Relaxed structures from a DFT study of interstitial Mg at the threading mixed (a+c) dislocation in GaN (P63mc)

They can include metastable forms and reference structures, such as a clean host or a free molecule. Learned potentials proposed many of the starting structures, and made any amorphous part.

The defect in the dipole's cell (Ga336MgN336, charge +2), relaxed in r2SCAN:
673
Lattice="19.2073 -19.3712 2.4399 18.9034 19.3712 -3.2153 0 0 10.3674" pbc="T T T"
N 21.718 9.21 -1.771
N 16.97 11.987 -1.833
N 23.352 11.99 -1.786
N 15.654 14.809 -1.76
N 20.191 11.973 -1.74
Ga 13.666 10.168 -1.552
N 18.833 14.745 -1.634
N 21.971 14.755 -1.622
Ga 28.034 7.459 -1.511
Ga 26.451 10.168 -1.373
N 20.667 17.537 -1.405
N 17.504 17.578 -1.389
Ga 16.903 10.101 -1.26
Ga 15.359 12.918 -1.274
Ga 24.912 7.425 -1.202
Ga 23.308 10.155 -1.175
Ga 24.951 12.918 -1.181
Ga 26.614 4.718 -1.13
Ga 18.55 7.343 -1.138
Ga 21.759 7.384 -1.084
Ga 20.128 10.121 -1.138
Ga 18.609 12.877 -1.1
Ga 21.8 12.901 -1.075
Ga 20.33 4.611 -0.918
Ga 23.503 4.65 -0.943
Ga 17.36 15.7 -0.94
Ga 20.445 15.673 -0.909
Ga 28.606 2.078 -0.777
Ga 25.442 1.927 -0.705
Ga 19.147 18.467 -0.674
Ga 35.344 0.978 -0.6
Ga 32.174 1.243 -0.594
Ga 19.131 1.825 -0.634
Ga 22.287 1.87 -0.645
Ga 30.317 -0.61 -0.515
Ga 24.17 -0.88 -0.354
Ga 27.285 -0.776 -0.392
N 32.602 4.819 -0.382
N 7.084 4.644 -0.279
Ga 12.85 0.543 -0.13
Ga 34.175 3.786 -0.101
N 10.357 4.581 -0.112
N 8.862 7.401 -0.067
Ga 29.066 -3.532 -0.035
Ga 9.889 0.847 0.032
Ga 6.744 0.918 0.045
Ga 3.585 0.925 0.065
N 10.526 10.221 0.094
N 12.119 7.329 0.22
Ga 16.774 -3.796 0.303
Ga 5.451 3.7 0.268
Ga 8.659 3.668 0.333
N 29.531 4.835 0.258
N 13.72 4.411 0.401
N 27.968 7.487 0.429
N 13.736 10.157 0.423
Ga 7.209 6.471 0.451
Ga 11.93 3.576 0.557
Ga 10.426 6.413 0.639
N 15.333 7.277 0.593
N 26.402 10.191 0.571
Ga 31.196 -6.254 0.673
N 12.199 -4.77 0.717
Ga 31.196 4.221 0.668
N 24.89 7.42 0.743
N 16.927 10.114 0.707
N 15.405 12.967 0.702
Ga 15.389 -6.583 0.822
N 26.59 4.695 0.812
N 18.569 7.327 0.825
N 20.123 10.132 0.819
N 23.282 10.168 0.775
N 24.9 12.952 0.767
N 10.642 -7.435 0.878
N 17.128 4.504 0.922
Ga 29.593 6.645 0.881
N 21.761 7.374 0.869
Ga 12.076 9.197 0.868
N 18.595 12.917 0.861
N 21.764 12.93 0.878
N 20.361 4.58 1.042
N 23.519 4.626 1.008
Ga 13.673 6.284 1.019
N 17.219 15.732 1.013
N 20.37 15.71 1.045
N 33.545 -1.606 1.078
Ga 28.014 9.291 1.058
Ga 13.756 11.971 1.102
N 7.556 -7.386 1.235
Ga 13.839 -4.057 1.176
N 28.719 2.02 1.184
Ga 15.294 9.148 1.202
Ga 12.274 -6.579 1.327
N 9.233 -4.664 1.264
N 30.495 -1.079 1.326
N 16.008 1.64 1.343
N 19.164 1.782 1.324
N 22.33 1.837 1.312
N 25.501 1.893 1.254
Ga 26.497 6.542 1.313
Ga 24.882 9.252 1.342
N 19.08 18.5 1.277
Mg 31.041 -3.039 1.423
N 35.373 1.058 1.363
N 32.203 1.354 1.366
Ga 28.183 3.855 1.399
Ga 16.957 6.391 1.406
Ga 18.526 9.186 1.416
Ga 16.978 11.951 1.383
Ga 23.356 11.99 1.448
Ga 10.69 -9.233 1.495
N 6.182 -4.607 1.499
Ga 20.193 6.446 1.549
Ga 23.37 6.482 1.518
Ga 21.727 9.22 1.461
Ga 20.186 11.965 1.487
Ga 15.646 14.739 1.546
Ga 33.79 -3.372 1.573
N 11.206 -1.981 1.558
N 21.061 -0.961 1.641
N 24.213 -0.913 1.599
N 27.325 -0.783 1.559
Ga 15.603 3.51 1.582
Ga 18.792 14.731 1.614
Ga 21.948 14.743 1.614
N 8.071 -1.845 1.685
N 14.759 -1.362 1.694
N 17.89 -1.054 1.708
Ga 18.807 3.651 1.737
Ga 25.125 3.745 1.677
Ga 9.168 -6.499 1.777
Ga 10.836 -3.818 1.845
N 4.919 -1.829 1.77
Ga 35.241 -0.79 1.811
N 12.833 0.574 1.798
Ga 21.992 3.699 1.761
N 34.134 3.862 1.836
Ga 17.492 17.549 1.847
Ga 20.646 17.518 1.827
N 22.978 -3.707 1.91
N 26.134 -3.662 1.924
N 29.141 -3.464 1.908
N 19.845 -3.747 1.998
Ga 32.117 -0.472 1.969
N 3.608 0.948 2.02
N 6.768 0.946 1.999
N 9.904 0.889 1.982
Ga 23.963 0.96 2.026
Ga 27.161 1.083 1.981
N 23.072 -14.725 2.128
N 24.792 -6.462 2.135
Ga 7.785 -3.703 2.136
Ga 17.664 0.831 2.093
Ga 20.798 0.913 2.063
N 19.902 -14.723 2.202
N 24.824 -11.973 2.246
N 23.258 -9.231 2.244
N 21.605 -6.49 2.165
N 16.754 -3.88 2.238
Ga 14.653 0.579 2.242
Ga 30.477 1.929 2.156
Ga 33.866 2.021 2.164
N 5.474 3.725 2.225
N 21.626 -11.984 2.267
N 20.084 -9.25 2.347
N 26.476 -9.207 2.301
N 28.032 -6.407 2.281
Ga 4.67 -3.688 2.266
Ga 25.835 -1.777 2.326
Ga 28.904 -1.621 2.301
N 8.691 3.705 2.295
N 16.783 -14.661 2.4
N 18.472 -11.971 2.431
N 18.462 -6.538 2.356
Ga 19.535 -1.882 2.421
Ga 22.685 -1.836 2.355
Ga 12.881 -1.398 2.4
Ga 9.717 -0.996 2.384
N 7.231 6.491 2.41
Ga 16.382 -2.034 2.521
Ga 3.386 -0.915 2.507
Ga 6.543 -0.924 2.458
N 11.967 3.605 2.517
N 31.044 3.807 2.488
Ga 19.625 -18.445 2.551
N 16.934 -9.253 2.609
Ga 24.595 -4.587 2.624
N 10.465 6.435 2.605
Ga 21.483 -15.68 2.735
N 15.345 -11.923 2.747
N 31.391 -6.29 2.703
Ga 21.452 -4.625 2.664
Ga 27.812 -4.508 2.713
Ga 11.57 1.705 2.713
Ga 8.396 1.824 2.728
Ga 5.23 1.857 2.72
Ga 23.214 -7.377 2.818
N 15.332 -6.557 2.76
Ga 18.367 -4.684 2.841
Ga 2.069 1.857 2.752
N 29.54 6.554 2.819
N 12.121 9.199 2.841
Ga 18.345 -15.671 2.854
Ga 20.062 -12.916 2.944
Ga 23.22 -12.908 2.852
Ga 21.687 -10.156 2.928
Ga 24.861 -10.131 2.898
Ga 20.073 -7.412 2.933
Ga 26.412 -7.339 2.866
Ga 7.105 4.617 2.943
Ga 32.688 4.691 2.887
Ga 28.075 -10.112 3.025
N 13.785 -9.235 3.005
N 13.72 -3.772 2.993
N 13.735 6.3 2.998
N 27.968 9.251 2.998
Ga 18.546 -10.161 3.111
Ga 29.665 -7.264 3.123
Ga 10.363 4.534 3.101
Ga 8.847 7.377 3.148
N 13.743 12.046 3.07
Ga 16.941 -12.88 3.181
N 12.205 -11.886 3.2
Ga 16.96 -7.435 3.223
N 15.317 9.165 3.173
N 12.211 -6.522 3.266
Ga 15.307 -4.717 3.317
N 28.101 3.742 3.345
N 26.449 6.487 3.257
N 24.855 9.231 3.288
Ga 10.48 10.178 3.301
N 16.977 11.985 3.348
Ga 15.415 -10.127 3.442
N 10.633 -9.201 3.436
N 33.28 -3.517 3.369
N 16.982 6.378 3.371
Ga 12.079 7.292 3.431
N 18.535 9.19 3.375
N 21.718 9.212 3.413
N 20.187 11.98 3.444
N 23.349 11.993 3.398
N 15.537 3.523 3.518
Ga 29.662 4.791 3.535
N 20.183 6.424 3.505
N 23.34 6.447 3.468
N 15.546 14.824 3.472
Ga 13.848 -12.759 3.595
N 25.07 3.682 3.624
Ga 13.754 4.413 3.637
N 18.771 14.762 3.567
N 21.95 14.76 3.566
Ga 13.836 -7.437 3.662
N 9.105 -6.458 3.72
Ga 31.825 -4.729 3.688
N 18.766 3.621 3.695
N 21.947 3.655 3.714
Ga 28.03 7.465 3.677
Ga 13.687 10.132 3.654
N 10.736 -3.732 3.779
N 35.16 -0.802 3.755
Ga 15.299 7.276 3.808
Ga 26.45 10.17 3.812
N 20.655 17.538 3.78
N 17.482 17.571 3.797
Ga 12.265 -10.09 3.865
N 32.115 -0.565 3.881
N 27.094 0.984 3.937
Ga 16.908 10.099 3.928
Ga 15.37 12.911 3.928
Ga 12.349 -4.722 3.964
N 17.617 0.79 4.042
N 20.748 0.862 4.016
N 23.906 0.9 3.982
N 30.321 1.38 3.987
Ga 18.552 7.341 4.048
Ga 24.911 7.426 3.982
Ga 20.128 10.124 4.047
Ga 23.307 10.157 4.009
Ga 24.949 12.919 4.004
Ga 10.709 -7.408 4.123
N 7.711 -3.652 4.081
N 33.851 2.086 4.111
Ga 17.082 4.551 4.138
Ga 26.611 4.72 4.058
Ga 21.76 7.385 4.1
Ga 18.603 12.886 4.088
Ga 21.796 12.904 4.11
N 4.602 -3.645 4.216
N 14.616 0.552 4.174
Ga 23.505 4.648 4.242
N 22.65 -1.889 4.309
N 25.821 -1.839 4.283
N 28.981 -1.748 4.259
Ga 33.533 -1.659 4.347
N 12.825 -1.321 4.335
N 9.654 -0.943 4.343
Ga 20.333 4.61 4.267
Ga 17.224 15.699 4.252
Ga 20.407 15.675 4.276
N 19.491 -1.938 4.375
N 6.478 -0.876 4.412
Ga 28.584 2.087 4.41
N 19.645 -18.413 4.507
Ga 7.582 -7.38 4.477
Ga 9.263 -4.686 4.509
N 16.382 -2.113 4.471
N 3.322 -0.875 4.46
Ga 19.135 1.823 4.55
Ga 22.293 1.866 4.538
Ga 25.449 1.917 4.481
Ga 19.123 18.458 4.509
N 21.418 -4.667 4.615
N 24.61 -4.623 4.582
Ga 35.371 0.999 4.607
Ga 32.231 1.26 4.65
Ga 15.985 1.713 4.567
N 21.497 -15.656 4.688
Ga 6.174 -4.62 4.738
N 27.907 -4.552 4.695
Ga 30.315 -0.512 4.683
N 11.505 1.792 4.671
N 2.012 1.892 4.704
N 5.18 1.896 4.674
N 8.354 1.873 4.683
N 18.344 -15.634 4.804
N 23.228 -12.89 4.805
N 23.202 -7.391 4.773
N 26.432 -7.349 4.828
N 18.296 -4.744 4.784
Ga 11.154 -2.067 4.793
Ga 24.198 -0.886 4.83
Ga 27.337 -0.804 4.814
N 32.558 4.768 4.814
N 20.05 -12.901 4.893
N 21.672 -10.153 4.878
N 24.87 -10.125 4.855
N 20.03 -7.434 4.88
Ga 8.041 -1.877 4.913
Ga 14.731 -1.281 4.933
Ga 17.872 -0.994 4.931
Ga 21.041 -0.925 4.868
N 7.083 4.642 4.904
N 28.105 -10.111 4.99
Ga 4.894 -1.849 5.001
N 16.9 -12.865 5.123
N 18.506 -10.165 5.055
N 29.726 -7.289 5.094
Ga 22.978 -3.677 5.138
Ga 26.173 -3.628 5.138
Ga 12.852 0.543 5.053
Ga 34.174 3.792 5.094
N 10.359 4.58 5.072
N 8.858 7.393 5.114
N 16.889 -7.474 5.165
Ga 19.84 -3.71 5.232
Ga 9.891 0.847 5.216
Ga 6.747 0.918 5.229
Ga 18.126 -17.484 5.275
N 15.191 -4.812 5.253
Ga 3.589 0.926 5.25
N 10.514 10.196 5.272
Ga 19.961 -14.747 5.437
Ga 23.112 -14.747 5.358
N 15.348 -10.164 5.383
Ga 21.606 -6.464 5.397
Ga 24.78 -6.436 5.362
Ga 29.467 -3.569 5.356
N 12.12 7.327 5.404
N 13.751 -12.854 5.536
Ga 21.657 -11.989 5.5
Ga 24.834 -11.979 5.472
Ga 23.264 -9.218 5.474
Ga 26.461 -9.199 5.523
Ga 28.007 -6.399 5.49
N 31.408 -4.432 5.465
Ga 16.78 -3.797 5.486
Ga 5.451 3.699 5.452
Ga 8.66 3.667 5.516
N 29.55 4.803 5.464
Ga 16.861 -14.702 5.64
Ga 20.11 -9.239 5.584
N 13.759 -7.478 5.601
Ga 18.483 -6.51 5.597
N 13.723 4.41 5.587
Ga 7.206 6.467 5.634
N 27.976 7.475 5.615
N 13.724 10.178 5.624
Ga 18.522 -11.984 5.671
Ga 11.931 3.576 5.741
N 12.199 -10.133 5.803
Ga 10.426 6.412 5.822
N 15.331 7.284 5.78
N 26.405 10.187 5.755
Ga 16.977 -9.265 5.853
N 12.2 -4.769 5.901
Ga 31.18 4.088 5.919
N 24.892 7.417 5.928
N 16.924 10.118 5.892
N 15.386 12.955 5.888
Ga 15.397 -11.969 5.995
Ga 15.391 -6.583 6.006
Ga 31.276 -6.386 5.98
N 26.595 4.688 6
N 18.569 7.329 6.01
N 20.122 10.132 6.003
N 23.282 10.167 5.959
N 18.587 12.912 6.046
N 24.9 12.95 5.952
N 10.642 -7.433 6.062
N 17.127 4.506 6.107
Ga 29.601 6.621 6.071
N 21.762 7.374 6.053
Ga 12.074 9.199 6.053
N 21.761 12.929 6.063
Ga 13.84 -9.262 6.25
N 20.361 4.581 6.226
N 23.52 4.623 6.192
Ga 13.673 6.287 6.203
Ga 28.017 9.283 6.242
N 17.164 15.723 6.202
N 20.353 15.708 6.228
N 33.516 -1.673 6.272
Ga 13.693 12.045 6.287
Ga 12.269 -11.918 6.445
N 7.554 -7.384 6.419
N 9.23 -4.663 6.448
Ga 13.841 -4.056 6.359
N 25.491 1.878 6.438
N 28.652 2.003 6.351
Ga 15.282 9.165 6.385
Ga 12.274 -6.578 6.511
Ga 33.197 -3.555 6.54
N 16.008 1.641 6.527
N 19.163 1.782 6.508
N 22.327 1.835 6.495
Ga 26.499 6.536 6.497
Ga 24.883 9.25 6.526
N 19.065 18.494 6.461
N 30.302 -0.55 6.608
N 35.367 1.026 6.562
N 32.247 1.314 6.568
Ga 28.183 3.833 6.6
Ga 16.955 6.396 6.589
Ga 18.522 9.19 6.598
Ga 21.726 9.221 6.644
Ga 16.956 11.963 6.566
Ga 23.354 11.99 6.632
Ga 15.481 14.783 6.621
Ga 10.69 -9.231 6.68
N 6.174 -4.606 6.684
N 11.205 -1.981 6.742
Ga 20.192 6.447 6.732
Ga 23.371 6.48 6.702
Ga 20.18 11.967 6.67
N 21.063 -0.962 6.824
N 24.219 -0.921 6.784
N 27.341 -0.842 6.754
Ga 15.598 3.512 6.762
Ga 18.751 14.734 6.772
Ga 21.936 14.744 6.793
N 8.069 -1.845 6.869
N 14.759 -1.362 6.878
N 17.892 -1.054 6.892
Ga 18.805 3.652 6.921
Ga 21.991 3.698 6.944
Ga 25.127 3.737 6.86
Ga 9.167 -6.499 6.961
Ga 10.835 -3.818 7.029
N 4.914 -1.828 6.955
Ga 35.181 -0.85 6.995
N 12.833 0.575 6.982
N 34.142 3.858 7.024
Ga 17.466 17.535 7.01
Ga 20.635 17.516 7.005
N 22.996 -3.709 7.091
N 26.181 -3.671 7.091
Ga 32.113 -0.601 7.107
N 18.065 -17.452 7.226
N 19.851 -3.748 7.181
N 3.606 0.947 7.204
N 6.767 0.945 7.183
N 9.904 0.889 7.166
Ga 20.795 0.912 7.246
Ga 23.954 0.953 7.21
Ga 27.138 1.043 7.162
Ga 30.351 1.455 7.227
N 23.072 -14.725 7.311
N 21.607 -6.49 7.348
N 24.797 -6.466 7.319
Ga 7.78 -3.703 7.32
N 29.446 -3.578 7.303
Ga 17.663 0.832 7.276
N 19.903 -14.72 7.385
N 21.625 -11.983 7.45
N 24.823 -11.974 7.429
N 23.258 -9.231 7.427
N 28.036 -6.435 7.449
N 16.757 -3.881 7.422
Ga 14.653 0.58 7.426
Ga 33.856 2.012 7.358
N 5.473 3.723 7.409
N 20.083 -9.25 7.53
N 26.474 -9.212 7.483
N 18.461 -6.54 7.539
Ga 4.657 -3.687 7.45
Ga 22.687 -1.839 7.536
Ga 25.84 -1.791 7.514
Ga 28.993 -1.666 7.461
N 8.691 3.705 7.479
N 16.781 -14.659 7.582
N 18.469 -11.971 7.615
Ga 19.536 -1.883 7.603
Ga 12.88 -1.397 7.583
Ga 9.716 -0.997 7.568
Ga 6.54 -0.924 7.642
N 7.229 6.487 7.594
Ga 19.636 -18.441 7.74
Ga 16.382 -2.034 7.704
Ga 3.377 -0.917 7.691
N 11.968 3.605 7.701
N 31.066 3.75 7.734
N 16.929 -9.259 7.794
Ga 21.459 -4.626 7.845
Ga 24.612 -4.592 7.8
Ga 27.816 -4.536 7.849
N 10.464 6.436 7.789
Ga 21.485 -15.678 7.92
N 15.328 -11.941 7.935
N 15.332 -6.559 7.943
N 31.327 -6.337 7.913
Ga 11.57 1.705 7.897
Ga 8.395 1.823 7.912
Ga 2.064 1.852 7.936
Ga 5.227 1.855 7.904
Ga 18.347 -15.664 8.042
Ga 23.219 -12.908 8.035
Ga 23.215 -7.378 8.002
Ga 18.37 -4.685 8.024
N 29.542 6.547 8.005
N 12.109 9.207 8.025
Ga 20.061 -12.914 8.128
Ga 21.686 -10.155 8.111
Ga 24.859 -10.134 8.081
Ga 20.073 -7.412 8.117
Ga 26.411 -7.345 8.05
Ga 7.104 4.615 8.127
Ga 32.675 4.695 8.054
Ga 28.069 -10.124 8.209
N 13.782 -9.239 8.188
N 13.721 -3.773 8.176
N 13.732 6.304 8.181
N 27.969 9.247 8.182
Ga 18.545 -10.161 8.295
Ga 29.642 -7.3 8.318
Ga 10.363 4.534 8.285
Ga 8.844 7.374 8.333
N 13.693 12.111 8.259
Ga 16.938 -12.88 8.367
N 12.199 -11.894 8.382
Ga 16.958 -7.439 8.406
N 12.211 -6.524 8.45
N 26.449 6.485 8.44
N 15.303 9.183 8.356
Ga 15.309 -4.719 8.5
Ga 31.247 -4.441 8.474
N 33.105 -3.578 8.484
N 28.099 3.731 8.54
N 24.856 9.23 8.471
Ga 10.466 10.182 8.488
Ga 15.408 -10.139 8.625
N 10.634 -9.205 8.62
N 16.976 6.384 8.554
Ga 12.077 7.298 8.613
N 18.531 9.191 8.559
N 15.534 3.525 8.7
Ga 29.682 4.758 8.683
N 20.181 6.426 8.688
N 23.339 6.448 8.651
Ga 13.825 -12.796 8.778
Ga 13.835 -7.441 8.846
N 25.067 3.686 8.805
Ga 13.752 4.416 8.819
N 9.105 -6.459 8.904
N 35.123 -0.832 8.942
N 18.763 3.624 8.878
N 21.944 3.657 8.898
Ga 12.263 -10.099 9.05
N 10.736 -3.733 8.963
N 32.102 -0.608 9.036
Ga 15.292 7.287 8.987
Ga 12.35 -4.723 9.148
N 27.081 1 9.123
N 17.614 0.792 9.225
N 20.742 0.865 9.199
N 23.897 0.905 9.167
N 30.283 1.288 9.168
Ga 10.709 -7.411 9.307
N 7.709 -3.653 9.265
N 33.824 2.076 9.309
Ga 17.078 4.554 9.319
N 4.597 -3.647 9.399
Ga 33.481 -1.766 9.447
N 28.871 -1.735 9.396
N 14.614 0.553 9.358
N 22.627 -1.889 9.49
N 25.776 -1.841 9.471
N 12.823 -1.32 9.518
N 9.653 -0.943 9.527
N 19.481 -1.938 9.557
N 3.315 -0.877 9.644
N 6.475 -0.877 9.596
N 19.642 -18.419 9.693
Ga 7.582 -7.382 9.66
Ga 9.262 -4.687 9.692
N 16.377 -2.113 9.654
N 21.389 -4.672 9.795
N 24.532 -4.638 9.755
N 27.654 -4.631 9.791
Ga 15.982 1.716 9.75
N 21.495 -15.66 9.872
Ga 6.171 -4.62 9.92
N 11.504 1.793 9.854
N 2.005 1.889 9.888
N 5.177 1.895 9.858
N 8.352 1.873 9.867
N 18.343 -15.643 9.989
N 23.225 -12.895 9.989
N 24.861 -10.135 10.038
N 23.185 -7.401 9.956
N 26.398 -7.374 10.013
N 18.285 -4.745 9.967
Ga 11.153 -2.068 9.976
N 20.049 -12.905 10.076
N 21.667 -10.158 10.061
N 20.022 -7.437 10.064
Ga 8.039 -1.878 10.096
Ga 14.728 -1.281 10.116
Ga 17.866 -0.993 10.115
Ga 21.027 -0.922 10.052
N 18.505 -10.167 10.239
N 28.095 -10.121 10.175
Ga 4.89 -1.85 10.183
N 16.904 -12.866 10.307
N 16.886 -7.473 10.348
N 29.665 -7.31 10.289
N 30.901 -4.427 10.328
Ga 22.936 -3.677 10.323
Ga 26.057 -3.637 10.333
N 15.187 -4.813 10.436
Ga 19.824 -3.709 10.416
Ga 18.114 -17.5 10.458
Ga 23.11 -14.751 10.542
Ga 24.757 -6.443 10.544
Ga 19.959 -14.753 10.621
N 15.35 -10.161 10.565
Ga 21.596 -6.466 10.581
N 13.759 -12.842 10.715
Ga 21.655 -11.993 10.684
Ga 24.831 -11.985 10.656
Ga 23.258 -9.224 10.658
Ga 26.449 -9.212 10.707
Ga 27.954 -6.409 10.68
Ga 16.862 -14.704 10.824
Ga 20.107 -9.241 10.768
N 13.758 -7.479 10.785
Ga 18.479 -6.51 10.78
Ga 18.523 -11.985 10.855
N 12.2 -10.135 10.988
Ga 16.978 -9.264 11.035
Ga 15.4 -11.966 11.173
Ga 13.84 -9.264 11.432
Ga 12.27 -11.923 11.625
N 18.049 -17.461 12.41
